Relaxed structures from a DFT study of Ti at the coincidence interface of Cu(111) with N-terminated WC-type TaN(0001)

They can include metastable forms and reference structures, such as a clean host or a free molecule. Learned potentials proposed many of the starting structures, and made any amorphous part.

A periodic cell (Cu83N36Ta27Ti), relaxed in r2SCAN with the first 30 atoms held:
147
Lattice="7.5849 4.3791 0 -7.5849 4.3791 0 0 0 23.9352" pbc="T T T"
Ta 0.839 1.458 19.832
Ta -1.682 2.921 19.832
Ta 3.375 2.921 19.832
Ta -4.218 4.385 19.832
Ta 0.839 4.386 19.832
Ta 5.896 4.386 19.832
Ta -1.69 5.837 19.832
Ta 3.367 5.837 19.832
Ta 0.846 7.3 19.832
N -3.373 2.922 20.979
N 1.684 2.921 20.979
N -0.844 7.301 20.979
N -0.844 1.462 21.097
N -5.901 4.381 21.088
N -0.844 4.381 21.088
N 4.212 4.381 21.088
N -3.372 5.841 21.097
N 1.684 5.841 21.097
Cu 0.449 0.778 22.65
Cu -0.899 2.923 22.65
Cu 4.158 2.923 22.65
Cu -4.611 5.063 22.65
Cu 0.446 5.063 22.65
Cu 5.502 5.063 22.65
Cu -2.079 5.157 22.65
Cu 2.977 5.157 22.65
Cu 1.63 7.302 22.65
Cu -3.373 2.922 22.855
Cu 1.684 2.921 22.855
Cu -0.844 7.301 22.855
Cu -2.138 2.242 0.843
Cu 2.917 2.243 0.844
Cu 0.359 2.268 0.831
Cu -5.939 4.452 0.767
Cu -3.398 4.468 0.822
Cu -0.883 4.452 0.767
Cu 1.662 4.469 0.823
Cu 4.174 4.452 0.766
Cu 6.718 4.467 0.824
Cu -2.17 6.648 0.83
Cu 0.387 6.62 0.844
Cu 2.886 6.648 0.831
Cu -0.917 1.602 2.892
Cu 1.604 1.599 2.871
Cu -4.717 3.8 2.867
Cu -2.179 3.795 2.867
Cu 0.341 3.8 2.862
Cu 2.881 3.796 2.87
Cu 5.396 3.8 2.865
Cu -3.448 5.982 2.891
Cu -0.927 5.978 2.872
Cu 1.61 5.984 2.892
Cu 4.133 5.979 2.871
Cu 0.352 8.172 2.869
Cu 0.315 0.942 4.93
Cu -3.488 3.135 4.927
Cu -0.955 3.134 4.925
Cu 1.575 3.134 4.924
Cu 4.103 3.133 4.934
Cu -4.75 5.324 4.928
Cu -2.223 5.322 4.932
Cu 0.305 5.325 4.923
Cu 2.839 5.325 4.931
Cu 5.365 5.325 4.925
Cu -0.955 7.512 4.925
Cu 1.575 7.512 4.94
Cu -2.262 2.476 6.981
Cu 0.275 2.467 6.981
Cu 2.803 2.468 6.995
Cu -6.038 4.664 6.984
Cu -3.53 4.67 6.986
Cu -0.997 4.664 6.966
Cu 1.533 4.669 6.972
Cu 4.073 4.662 6.97
Cu 6.6 4.669 6.969
Cu -2.254 6.844 6.994
Cu 0.275 6.848 6.995
Cu 2.801 6.848 7.009
Cu -1.057 1.841 9.039
Cu -2.306 4.028 9.019
Cu 0.216 4.011 8.998
Cu 2.77 4.015 8.997
Cu 5.329 4.007 9.009
Cu 0.251 8.398 9.015
Cu 1.507 1.793 9.073
Cu -4.811 4.02 9.069
Cu -3.576 6.211 9.104
Cu -1.009 6.169 9.058
Cu 1.493 6.187 9.087
Cu 4.042 6.16 9.063
Cu 1.442 3.411 10.936
Cu 0.1 1.174 11.026
Cu -3.551 3.304 11
Cu 4.041 3.472 11.011
Cu -1.024 7.67 10.996
Cu -1.071 3.383 11.073
Cu -2.313 5.555 11.085
Cu 2.74 5.573 11.117
Cu 1.457 7.732 11.061
Cu 5.297 5.519 11.238
Cu 0.235 5.512 11.27
Ti -4.941 5.685 11.693
N -0.818 1.425 12.774
N 1.766 2.804 12.754
N -3.349 2.892 12.845
N -5.835 4.342 12.771
N -0.824 4.351 12.771
N 4.237 4.351 12.775
N -3.354 5.771 12.783
N 1.712 5.808 12.779
N -0.815 7.262 12.832
Ta 0.851 1.421 14.036
Ta -1.648 2.892 14.001
Ta 3.413 2.899 14.042
Ta 0.873 4.336 14.007
Ta 5.926 4.34 13.999
Ta -1.653 5.803 14.036
Ta 3.385 5.801 14.007
Ta 0.868 7.26 14.033
Ta -4.173 4.318 14.084
N -0.825 1.435 15.503
N -3.348 2.887 15.52
N 1.708 2.889 15.503
N -5.882 4.356 15.52
N -0.818 4.354 15.5
N 4.233 4.356 15.506
N -3.353 5.815 15.523
N 1.7 5.809 15.501
N -0.824 7.274 15.509
Ta 0.854 1.442 16.927
Ta -1.671 2.901 16.924
Ta 3.385 2.903 16.929
Ta -4.199 4.359 16.94
Ta 0.857 4.36 16.919
Ta 5.913 4.362 16.922
Ta -1.67 5.821 16.927
Ta 3.384 5.819 16.925
Ta 0.855 7.28 16.927
N -0.836 1.45 18.344
N -3.361 2.906 18.341
N 1.693 2.909 18.339
N -5.894 4.37 18.348
N -0.834 4.368 18.343
N 4.222 4.37 18.343
N -3.363 5.831 18.349
N 1.693 5.828 18.344
N -0.835 7.29 18.338

A periodic cell (Cu83N36Ta27Ti), relaxed in r2SCAN with the first 30 atoms held:
147
Lattice="7.5849 4.3791 0 -7.5849 4.3791 0 0 0 23.9352" pbc="T T T"
Ta 0.839 1.458 19.832
Ta -1.682 2.921 19.832
Ta 3.375 2.921 19.832
Ta -4.218 4.385 19.832
Ta 0.839 4.386 19.832
Ta 5.896 4.386 19.832
Ta -1.69 5.837 19.832
Ta 3.367 5.837 19.832
Ta 0.846 7.3 19.832
N -3.373 2.922 20.979
N 1.684 2.921 20.979
N -0.844 7.301 20.979
N -0.844 1.462 21.097
N -5.901 4.381 21.088
N -0.844 4.381 21.088
N 4.212 4.381 21.088
N -3.372 5.841 21.097
N 1.684 5.841 21.097
Cu 0.449 0.778 22.65
Cu -0.899 2.923 22.65
Cu 4.158 2.923 22.65
Cu -4.611 5.063 22.65
Cu 0.446 5.063 22.65
Cu 5.502 5.063 22.65
Cu -2.079 5.157 22.65
Cu 2.977 5.157 22.65
Cu 1.63 7.302 22.65
Cu -3.373 2.922 22.855
Cu 1.684 2.921 22.855
Cu -0.844 7.301 22.855
Cu -2.101 2.17 0.837
Cu 0.401 2.197 0.836
Cu 2.956 2.171 0.834
Cu -5.899 4.381 0.771
Cu -3.354 4.398 0.836
Cu -0.843 4.382 0.771
Cu 1.701 4.397 0.834
Cu 4.215 4.381 0.771
Cu 6.758 4.398 0.836
Cu 0.429 6.55 0.836
Cu -2.128 6.576 0.837
Cu 2.928 6.577 0.838
Cu -0.837 1.467 2.895
Cu 1.688 1.457 2.874
Cu -4.633 3.659 2.878
Cu -2.096 3.654 2.877
Cu 0.423 3.659 2.875
Cu 2.961 3.655 2.873
Cu 5.481 3.659 2.878
Cu -3.369 5.845 2.896
Cu -0.842 5.838 2.878
Cu 1.69 5.842 2.895
Cu 4.215 5.837 2.878
Cu 0.431 8.033 2.877
Cu 0.432 0.736 4.939
Cu -3.361 2.925 4.945
Cu -0.832 2.927 4.942
Cu 1.695 2.925 4.934
Cu 4.222 2.929 4.939
Cu -4.627 5.116 4.942
Cu -2.106 5.118 4.937
Cu 0.429 5.114 4.94
Cu 2.958 5.114 4.942
Cu 5.493 5.121 4.936
Cu -0.834 7.304 4.947
Cu 1.696 7.298 4.936
Cu -2.082 2.203 7.013
Cu 0.433 2.193 7.002
Cu 2.967 2.199 7
Cu -5.887 4.367 6.972
Cu -3.369 4.394 7.013
Cu -0.848 4.397 6.973
Cu 1.693 4.39 7
Cu 4.244 4.398 6.972
Cu 6.759 4.397 7.008
Cu -2.106 6.575 7.01
Cu 0.44 6.567 7.009
Cu 2.96 6.564 7.014
Cu 1.713 1.423 9.02
Cu 0.391 3.67 9.021
Cu 2.999 3.693 9.017
Cu 5.491 3.668 9.05
Cu 0.444 8.035 9.049
Cu -0.808 1.483 9.131
Cu -4.644 3.635 9.058
Cu -2.102 3.69 9.057
Cu -0.834 5.84 9.051
Cu 1.703 5.824 9.131
Cu 4.261 5.84 9.057
Cu -3.378 5.859 9.132
Cu -3.358 2.928 10.987
Cu -0.83 7.307 10.981
Ti 1.704 2.929 11.063
Cu 0.446 0.733 11.166
Cu -0.897 2.938 11.193
Cu 4.23 2.941 11.166
Cu -4.595 5.052 11.194
Cu 0.428 5.112 11.168
Cu 5.533 5.088 11.18
Cu -2.085 5.165 11.181
Cu 3.008 5.173 11.193
Cu 1.651 7.289 11.18
N -5.886 4.383 12.75
N 4.206 4.395 12.749
N -0.85 1.473 12.756
N -0.851 4.372 12.75
N -3.376 5.833 12.755
N 1.696 5.843 12.755
N -3.372 2.923 12.86
N 1.684 2.922 12.876
N -0.844 7.302 12.856
Ta 0.833 1.447 14.033
Ta -1.678 2.921 14.012
Ta 3.388 2.923 14.033
Ta -4.217 4.389 14.013
Ta 0.833 4.397 14.034
Ta 5.899 4.379 14.012
Ta -1.685 5.843 14.012
Ta 3.366 5.836 14.013
Ta 0.84 7.303 14.012
N -0.842 1.46 15.503
N -3.372 2.922 15.506
N 1.685 2.922 15.514
N -5.903 4.382 15.502
N -0.842 4.383 15.502
N 4.214 4.38 15.502
N -3.371 5.844 15.503
N 1.682 5.841 15.503
N -0.844 7.301 15.511
Ta 0.842 1.462 16.927
Ta -1.687 2.922 16.923
Ta 3.37 2.922 16.927
Ta -4.214 4.381 16.923
Ta 0.842 4.381 16.927
Ta 5.899 4.381 16.923
Ta -1.686 5.842 16.923
Ta 3.37 5.842 16.923
Ta 0.841 7.301 16.923
N -0.845 1.463 18.344
N -3.372 2.922 18.336
N 1.684 2.922 18.34
N -5.9 4.381 18.343
N -0.845 4.381 18.343
N 4.213 4.382 18.343
N -3.373 5.84 18.344
N 1.685 5.841 18.344
N -0.844 7.301 18.337

A periodic cell (Cu83N36Ta27Ti), relaxed in r2SCAN with the first 30 atoms held:
147
Lattice="7.5849 4.3791 0 -7.5849 4.3791 0 0 0 23.9352" pbc="T T T"
Ta 0.839 1.458 19.832
Ta -1.682 2.921 19.832
Ta 3.375 2.921 19.832
Ta -4.218 4.385 19.832
Ta 0.839 4.386 19.832
Ta 5.896 4.386 19.832
Ta -1.69 5.837 19.832
Ta 3.367 5.837 19.832
Ta 0.846 7.3 19.832
N -3.373 2.922 20.979
N 1.684 2.921 20.979
N -0.844 7.301 20.979
N -0.844 1.462 21.097
N -5.901 4.381 21.088
N -0.844 4.381 21.088
N 4.212 4.381 21.088
N -3.372 5.841 21.097
N 1.684 5.841 21.097
Cu 0.449 0.778 22.65
Cu -0.899 2.923 22.65
Cu 4.158 2.923 22.65
Cu -4.611 5.063 22.65
Cu 0.446 5.063 22.65
Cu 5.502 5.063 22.65
Cu -2.079 5.157 22.65
Cu 2.977 5.157 22.65
Cu 1.63 7.302 22.65
Cu -3.373 2.922 22.855
Cu 1.684 2.921 22.855
Cu -0.844 7.301 22.855
Cu -2.104 2.17 0.836
Cu 0.399 2.197 0.836
Cu 2.954 2.169 0.836
Cu -5.903 4.381 0.769
Cu -3.357 4.397 0.836
Cu -0.844 4.379 0.769
Cu 1.699 4.397 0.836
Cu 4.213 4.382 0.769
Cu 6.755 4.396 0.836
Cu 0.425 6.549 0.836
Cu -2.13 6.576 0.837
Cu 2.927 6.576 0.837
Cu -0.844 1.463 2.888
Cu 1.683 1.457 2.878
Cu -4.645 3.661 2.869
Cu -2.103 3.653 2.876
Cu 0.42 3.657 2.878
Cu 2.963 3.656 2.868
Cu 5.475 3.655 2.878
Cu -3.373 5.842 2.9
Cu -0.847 5.827 2.869
Cu 1.684 5.842 2.901
Cu 4.209 5.837 2.878
Cu 0.426 8.03 2.876
Cu 0.422 0.734 4.931
Cu -3.386 2.934 4.925
Cu -0.84 2.924 4.93
Cu 1.706 2.934 4.925
Cu 4.222 2.927 4.948
Cu -4.639 5.117 4.948
Cu -2.106 5.108 4.948
Cu 0.422 5.108 4.947
Cu 2.956 5.116 4.947
Cu 5.48 5.114 4.931
Cu -0.84 7.282 4.926
Cu 1.684 7.307 4.946
Cu -2.122 2.209 6.97
Cu 0.446 2.204 6.972
Cu 2.97 2.204 7.013
Cu -5.909 4.392 6.999
Cu -3.384 4.394 7.013
Cu -0.84 4.37 6.999
Cu 1.7 4.395 7.01
Cu 4.229 4.391 6.999
Cu 6.743 4.361 6.971
Cu -2.104 6.555 7.014
Cu 0.428 6.559 7.011
Cu 2.938 6.579 7.011
Cu 1.735 1.448 9.066
Ti -0.841 1.465 9.081
Cu -4.649 3.649 9.07
Cu 5.443 3.624 9.066
Cu -2.111 3.704 9.064
Cu 0.423 3.684 9.059
Cu 2.957 3.672 9.07
Cu -3.367 5.844 9.129
Cu -0.825 5.832 9.07
Cu 1.689 5.845 9.127
Cu 4.192 5.827 9.058
Cu 0.452 8.021 9.058
Cu -3.345 2.906 10.989
Cu 1.66 2.913 10.99
Cu -0.837 7.335 10.989
Cu 0.458 0.774 11.214
Cu -0.891 2.935 11.215
Cu 4.14 2.915 11.198
Cu -4.587 5.052 11.198
Cu 0.451 5.083 11.196
Cu 5.497 5.066 11.216
Cu -2.072 5.184 11.198
Cu 2.967 5.151 11.195
Cu 1.648 7.296 11.196
N -0.843 1.463 12.762
N -5.894 4.383 12.762
N -0.846 4.388 12.762
N 4.211 4.378 12.762
N -3.372 5.843 12.769
N 1.685 5.843 12.761
N -3.373 2.928 12.869
N 1.689 2.921 12.87
N -0.847 7.298 12.869
Ta 0.843 1.458 14.02
Ta -1.682 2.925 14.02
Ta 3.375 2.922 14.021
Ta -4.215 4.386 14.021
Ta 0.84 4.384 14.016
Ta 5.896 4.384 14.02
Ta -1.689 5.838 14.022
Ta 3.37 5.838 14.016
Ta 0.846 7.303 14.015
N -0.844 1.462 15.508
N -3.372 2.922 15.512
N 1.685 2.922 15.512
N -5.9 4.38 15.506
N -0.843 4.382 15.506
N 4.212 4.382 15.506
N -3.372 5.841 15.51
N 1.685 5.842 15.505
N -0.843 7.3 15.512
Ta 0.842 1.462 16.925
Ta -1.686 2.921 16.925
Ta 3.37 2.922 16.926
Ta -4.215 4.381 16.926
Ta 0.842 4.381 16.925
Ta 5.899 4.382 16.925
Ta -1.686 5.842 16.926
Ta 3.37 5.842 16.925
Ta 0.842 7.301 16.925
N -0.844 1.462 18.345
N -3.372 2.922 18.339
N 1.684 2.921 18.339
N -5.901 4.382 18.344
N -0.844 4.381 18.344
N 4.213 4.382 18.344
N -3.372 5.841 18.345
N 1.685 5.841 18.344
N -0.844 7.301 18.339

A slab (Cu84N36Ta27Ti, net moment 2 μB), relaxed in r2SCAN with the first 30 atoms held:
148
Lattice="7.5849 4.3791 0 -7.5849 4.3791 0 0 0 35.15" pbc="T T F"
Ta 0.838 1.462 13.418
Ta -1.683 2.925 13.418
Ta 3.374 2.925 13.418
Ta -4.218 4.389 13.418
Ta 0.839 4.39 13.418
Ta 5.895 4.39 13.418
Ta -1.69 5.841 13.418
Ta 3.366 5.841 13.418
Ta 0.846 7.304 13.418
N -3.373 2.926 14.565
N 1.684 2.925 14.565
N -0.845 7.305 14.565
N -0.845 1.466 14.683
N -5.901 4.385 14.675
N -0.845 4.385 14.675
N 4.212 4.385 14.675
N -3.373 5.845 14.683
N 1.684 5.845 14.683
Cu 0.448 0.782 16.236
Cu -0.899 2.927 16.236
Cu 4.157 2.927 16.236
Cu -4.612 5.067 16.236
Cu 0.445 5.067 16.236
Cu 5.502 5.067 16.236
Cu -2.08 5.161 16.236
Cu 2.977 5.161 16.236
Cu 1.629 7.306 16.236
Cu -3.373 2.926 16.441
Cu 1.684 2.925 16.441
Cu -0.845 7.305 16.441
Ti -0.002 0.006 5.404
N -0.804 1.395 6.349
N -5.983 4.385 6.349
N -0.804 7.375 6.35
N -3.376 2.922 6.466
N 1.674 2.909 6.481
N -0.841 4.385 6.466
N 4.231 4.386 6.481
N -3.376 5.85 6.466
N 1.674 5.862 6.481
Ta 3.376 2.914 7.503
Ta 0.827 4.385 7.503
Ta 3.376 5.856 7.503
Ta 0.866 1.51 7.632
Ta -1.679 2.912 7.552
Ta -4.231 4.385 7.551
Ta 5.847 4.385 7.632
Ta -1.68 5.858 7.551
Ta 0.866 7.261 7.632
N -0.846 1.468 9.088
N -3.37 2.93 9.096
N 1.683 2.924 9.114
N -5.899 4.385 9.087
N -0.85 4.385 9.096
N 4.214 4.385 9.114
N -3.37 5.84 9.096
N 1.683 5.846 9.114
N -0.846 7.303 9.088
Ta 0.842 1.468 10.516
Ta -1.689 2.928 10.501
Ta 3.369 2.925 10.506
Ta -4.213 4.385 10.501
Ta 0.839 4.385 10.506
Ta 5.896 4.385 10.516
Ta -1.689 5.843 10.501
Ta 3.37 5.846 10.506
Ta 0.841 7.303 10.516
N -0.846 1.467 11.932
N -3.373 2.925 11.921
N 1.685 2.928 11.924
N -5.9 4.385 11.931
N -0.844 4.385 11.926
N 4.209 4.385 11.929
N -3.374 5.845 11.927
N 1.685 5.843 11.93
N -0.845 7.304 11.926
Cu -5.902 4.384 18.298
Cu -0.846 4.385 18.298
Cu 4.211 4.384 18.298
Cu -2.103 2.175 18.366
Cu 0.398 2.2 18.365
Cu 2.953 2.175 18.366
Cu -3.359 4.401 18.365
Cu 1.698 4.401 18.365
Cu 6.755 4.401 18.365
Cu -2.131 6.579 18.365
Cu 0.425 6.554 18.366
Cu 2.926 6.579 18.365
Cu -0.846 1.466 20.435
Cu 1.679 1.458 20.411
Cu -4.642 3.66 20.411
Cu -2.103 3.656 20.411
Cu 0.414 3.66 20.411
Cu 2.954 3.656 20.411
Cu 5.471 3.66 20.411
Cu -3.374 5.845 20.435
Cu -0.849 5.837 20.411
Cu 1.682 5.845 20.435
Cu 4.208 5.837 20.411
Cu 0.425 8.035 20.411
Cu 0.42 0.735 22.486
Cu -3.373 2.925 22.473
Cu -0.845 2.928 22.486
Cu 1.684 2.925 22.474
Cu 4.212 2.928 22.486
Cu -4.639 5.114 22.486
Cu -2.108 5.114 22.486
Cu 0.418 5.115 22.486
Cu 2.949 5.114 22.486
Cu 5.474 5.114 22.486
Cu -0.844 7.305 22.474
Cu 1.684 7.307 22.486
Cu -2.109 2.196 24.548
Cu 0.421 2.197 24.549
Cu 2.947 2.196 24.548
Cu -3.373 4.385 24.548
Cu 1.684 4.385 24.549
Cu 6.74 4.384 24.549
Cu -2.108 6.576 24.549
Cu 0.419 6.575 24.548
Cu 2.949 6.576 24.548
Cu -5.902 4.386 24.551
Cu -0.845 4.386 24.551
Cu 4.212 4.386 24.551
Cu -0.843 1.467 26.608
Cu 1.685 1.467 26.609
Cu -4.635 3.657 26.609
Cu -2.107 3.657 26.609
Cu 0.421 3.657 26.609
Cu 2.95 3.657 26.609
Cu 5.478 3.657 26.609
Cu -3.371 5.847 26.608
Cu -0.843 5.846 26.609
Cu 1.686 5.846 26.608
Cu 4.214 5.846 26.609
Cu 0.421 8.036 26.609
Cu 0.42 0.737 28.65
Cu -3.372 2.926 28.65
Cu -0.844 2.926 28.651
Cu 1.685 2.926 28.65
Cu 4.213 2.926 28.651
Cu -4.637 5.116 28.65
Cu -2.108 5.116 28.65
Cu 0.42 5.116 28.651
Cu 2.948 5.116 28.65
Cu 5.477 5.115 28.651
Cu -0.844 7.305 28.65
Cu 1.684 7.306 28.65

A slab (Cu83N36Ta27Ti), relaxed in r2SCAN with the first 30 atoms held:
147
Lattice="7.5849 4.3791 0 -7.5849 4.3791 0 0 0 35.15" pbc="T T F"
Ta 0.838 1.462 13.418
Ta -1.683 2.925 13.418
Ta 3.374 2.925 13.418
Ta -4.218 4.389 13.418
Ta 0.839 4.39 13.418
Ta 5.895 4.39 13.418
Ta -1.69 5.841 13.418
Ta 3.366 5.841 13.418
Ta 0.846 7.304 13.418
N -3.373 2.926 14.565
N 1.684 2.925 14.565
N -0.845 7.305 14.565
N -0.845 1.466 14.683
N -5.901 4.385 14.675
N -0.845 4.385 14.675
N 4.212 4.385 14.675
N -3.373 5.845 14.683
N 1.684 5.845 14.683
Cu 0.448 0.782 16.236
Cu -0.899 2.927 16.236
Cu 4.157 2.927 16.236
Cu -4.612 5.067 16.236
Cu 0.445 5.067 16.236
Cu 5.502 5.067 16.236
Cu -2.08 5.161 16.236
Cu 2.977 5.161 16.236
Cu 1.629 7.306 16.236
Cu -3.373 2.926 16.441
Cu 1.684 2.925 16.441
Cu -0.845 7.305 16.441
N -0.844 1.464 6.496
N -3.372 2.924 6.496
N 1.685 2.924 6.496
N -5.9 4.383 6.496
N -0.844 4.383 6.496
N 4.213 4.383 6.496
N -3.372 5.843 6.496
N 1.685 5.843 6.496
N -0.844 7.303 6.496
Ta 0.84 1.467 7.539
Ta -1.688 2.927 7.539
Ta 3.369 2.926 7.539
Ta -4.216 4.386 7.539
Ta 0.84 4.386 7.539
Ta 5.897 4.386 7.539
Ta -1.688 5.846 7.539
Ta 3.369 5.846 7.539
Ta 0.84 7.306 7.539
N -0.845 1.466 9.103
N -3.373 2.926 9.104
N 1.683 2.926 9.104
N -5.902 4.386 9.103
N -0.845 4.386 9.103
N 4.212 4.386 9.103
N -3.373 5.845 9.103
N 1.683 5.845 9.103
N -0.845 7.305 9.104
Ta 0.841 1.466 10.509
Ta -1.688 2.926 10.509
Ta 3.369 2.925 10.509
Ta -4.216 4.385 10.509
Ta 0.841 4.385 10.509
Ta 5.897 4.385 10.509
Ta -1.687 5.845 10.509
Ta 3.369 5.845 10.509
Ta 0.841 7.305 10.509
N -0.845 1.466 11.931
N -3.373 2.926 11.925
N 1.684 2.925 11.925
N -5.901 4.385 11.93
N -0.844 4.385 11.931
N 4.212 4.385 11.931
N -3.373 5.845 11.931
N 1.684 5.845 11.931
N -0.845 7.305 11.925
Cu -5.901 4.385 18.298
Cu -0.845 4.384 18.3
Cu 4.212 4.383 18.299
Cu -2.1 2.175 18.365
Cu 0.399 2.199 18.367
Cu 2.953 2.175 18.365
Cu -3.356 4.4 18.366
Cu 1.7 4.4 18.367
Cu 6.756 4.401 18.366
Cu -2.129 6.578 18.366
Cu 0.427 6.552 18.364
Cu 2.927 6.578 18.366
Cu -0.844 1.465 20.438
Cu 1.682 1.457 20.413
Cu -4.641 3.659 20.41
Cu -2.1 3.656 20.414
Cu 0.416 3.659 20.41
Cu 2.956 3.655 20.414
Cu 5.473 3.659 20.411
Cu -3.377 5.846 20.431
Cu -0.847 5.836 20.413
Cu 1.684 5.844 20.437
Cu 4.214 5.839 20.408
Cu 0.427 8.03 20.406
Cu 0.426 0.726 22.479
Cu -3.365 2.927 22.476
Cu -0.839 2.928 22.488
Cu 1.688 2.926 22.475
Cu 4.214 2.93 22.489
Cu -4.636 5.116 22.49
Cu -2.11 5.119 22.479
Cu 0.422 5.113 22.488
Cu 2.961 5.119 22.477
Cu 5.482 5.116 22.49
Cu -0.84 7.302 22.476
Cu 1.689 7.303 22.488
Cu 0.424 2.185 24.546
Cu -5.901 4.377 24.549
Cu -3.374 4.388 24.548
Cu -0.85 4.389 24.549
Cu 1.697 4.388 24.546
Cu 6.746 4.375 24.548
Cu -2.112 6.575 24.547
Cu 2.96 6.576 24.548
Cu -2.1 2.198 24.559
Cu 2.944 2.199 24.558
Cu 4.22 4.389 24.551
Cu 0.422 6.566 24.557
Cu -0.862 1.439 26.624
Cu 1.711 1.438 26.625
Cu -2.136 3.647 26.626
Cu 2.986 3.649 26.626
Cu -4.631 3.653 26.605
Cu 5.482 3.654 26.605
Cu -3.363 5.841 26.615
Cu 4.214 5.842 26.618
Cu -0.85 5.875 26.624
Cu 1.701 5.874 26.623
Cu 0.425 8.037 26.616
Ti 0.425 3.652 26.735
Cu 0.425 0.748 28.659
Cu -3.386 2.911 28.667
Cu 4.236 2.911 28.665
Cu -4.611 5.103 28.665
Cu -2.09 5.106 28.66
Cu 2.941 5.106 28.662
Cu 5.46 5.103 28.666
Cu -0.837 7.325 28.664
Cu 1.687 7.325 28.665
Cu -0.859 2.912 28.784
Cu 1.709 2.911 28.783
Cu 0.425 5.136 28.782

A slab (Cu83N36Ta27Ti, net moment 1.9 μB), relaxed in r2SCAN with the first 30 atoms held:
147
Lattice="7.5849 4.3791 0 -7.5849 4.3791 0 0 0 35.15" pbc="T T F"
Ta 0.838 1.462 13.418
Ta -1.683 2.925 13.418
Ta 3.374 2.925 13.418
Ta -4.218 4.389 13.418
Ta 0.839 4.39 13.418
Ta 5.895 4.39 13.418
Ta -1.69 5.841 13.418
Ta 3.366 5.841 13.418
Ta 0.846 7.304 13.418
N -3.373 2.926 14.565
N 1.684 2.925 14.565
N -0.845 7.305 14.565
N -0.845 1.466 14.683
N -5.901 4.385 14.675
N -0.845 4.385 14.675
N 4.212 4.385 14.675
N -3.373 5.845 14.683
N 1.684 5.845 14.683
Cu 0.448 0.782 16.236
Cu -0.899 2.927 16.236
Cu 4.157 2.927 16.236
Cu -4.612 5.067 16.236
Cu 0.445 5.067 16.236
Cu 5.502 5.067 16.236
Cu -2.08 5.161 16.236
Cu 2.977 5.161 16.236
Cu 1.629 7.306 16.236
Cu -3.373 2.926 16.441
Cu 1.684 2.925 16.441
Cu -0.845 7.305 16.441
Ti 2.526 1.467 5.404
N 1.724 2.856 6.35
N -5.861 4.456 6.349
N -3.455 5.846 6.349
N -0.826 1.467 6.481
N -3.383 2.943 6.481
N -0.848 4.382 6.466
N 4.202 4.369 6.481
N 1.687 5.846 6.466
N -0.848 7.311 6.465
Ta -1.681 2.938 7.503
Ta 5.904 4.375 7.502
Ta 3.355 5.845 7.503
Ta 0.79 1.466 7.632
Ta 3.394 2.97 7.632
Ta -4.191 4.342 7.631
Ta 0.849 4.372 7.552
Ta -1.703 5.845 7.551
Ta 0.848 7.318 7.551
N -0.843 1.466 9.114
N -3.374 2.927 9.114
N 1.682 2.928 9.088
N -5.902 4.384 9.087
N -0.842 4.39 9.096
N 4.211 4.384 9.114
N -3.371 5.845 9.087
N 1.678 5.845 9.096
N -0.842 7.3 9.096
Ta 0.839 1.466 10.516
Ta -1.687 2.927 10.506
Ta 3.369 2.927 10.516
Ta -4.215 4.384 10.516
Ta 0.84 4.388 10.501
Ta 5.898 4.384 10.506
Ta -1.685 5.845 10.501
Ta 3.368 5.845 10.506
Ta 0.839 7.303 10.501
N -0.848 1.466 11.93
N -3.372 2.924 11.924
N 1.683 2.927 11.926
N -5.902 4.384 11.931
N -0.845 4.385 11.926
N 4.213 4.388 11.929
N -3.372 5.845 11.932
N 1.684 5.845 11.927
N -0.845 7.305 11.921
Cu -5.902 4.384 18.298
Cu -0.845 4.383 18.297
Cu 4.211 4.384 18.297
Cu -2.102 2.174 18.364
Cu 0.399 2.199 18.366
Cu 2.954 2.174 18.366
Cu -3.358 4.4 18.366
Cu 1.699 4.4 18.364
Cu 6.755 4.399 18.365
Cu -2.13 6.578 18.366
Cu 0.425 6.553 18.365
Cu 2.927 6.579 18.365
Cu -0.844 1.464 20.434
Cu 1.682 1.456 20.414
Cu -4.64 3.66 20.414
Cu -2.101 3.654 20.412
Cu 0.418 3.659 20.411
Cu 2.955 3.655 20.412
Cu 5.471 3.659 20.411
Cu -3.373 5.843 20.437
Cu -0.848 5.834 20.41
Cu 1.684 5.845 20.434
Cu 4.21 5.837 20.411
Cu 0.427 8.034 20.411
Cu 0.424 0.732 22.488
Cu -3.369 2.925 22.476
Cu -0.839 2.925 22.482
Cu 1.688 2.924 22.476
Cu 4.213 2.926 22.488
Cu -4.636 5.113 22.494
Cu -2.107 5.111 22.488
Cu 0.42 5.113 22.484
Cu 2.951 5.116 22.482
Cu 5.477 5.112 22.484
Cu -0.845 7.301 22.47
Cu 1.685 7.307 22.488
Cu -2.102 2.197 24.544
Cu 0.432 2.192 24.547
Cu -0.839 4.38 24.546
Cu 1.691 4.386 24.544
Cu 4.213 4.388 24.546
Cu 6.744 4.38 24.543
Cu -2.11 6.571 24.548
Cu 0.42 6.576 24.543
Cu 2.954 6.583 24.547
Cu 2.952 2.193 24.558
Cu -5.894 4.386 24.561
Cu -3.37 4.385 24.558
Cu -0.836 1.466 26.593
Cu 1.71 1.453 26.646
Cu 2.953 3.645 26.606
Cu -4.631 3.679 26.646
Cu -2.112 3.659 26.606
Cu 0.425 3.651 26.596
Cu 5.481 3.652 26.595
Cu -3.387 5.833 26.642
Cu -0.842 5.845 26.594
Cu 1.691 5.847 26.594
Cu 4.215 5.846 26.596
Cu 0.434 8.039 26.605
Cu 0.399 0.733 28.615
Cu -3.355 2.904 28.618
Cu -0.838 2.923 28.645
Cu 1.677 2.946 28.618
Cu 4.227 2.946 28.615
Cu -2.08 5.111 28.615
Cu 0.424 5.113 28.65
Cu 2.952 5.117 28.644
Cu 5.48 5.114 28.65
Cu -0.843 7.301 28.642
Cu 1.674 7.283 28.616
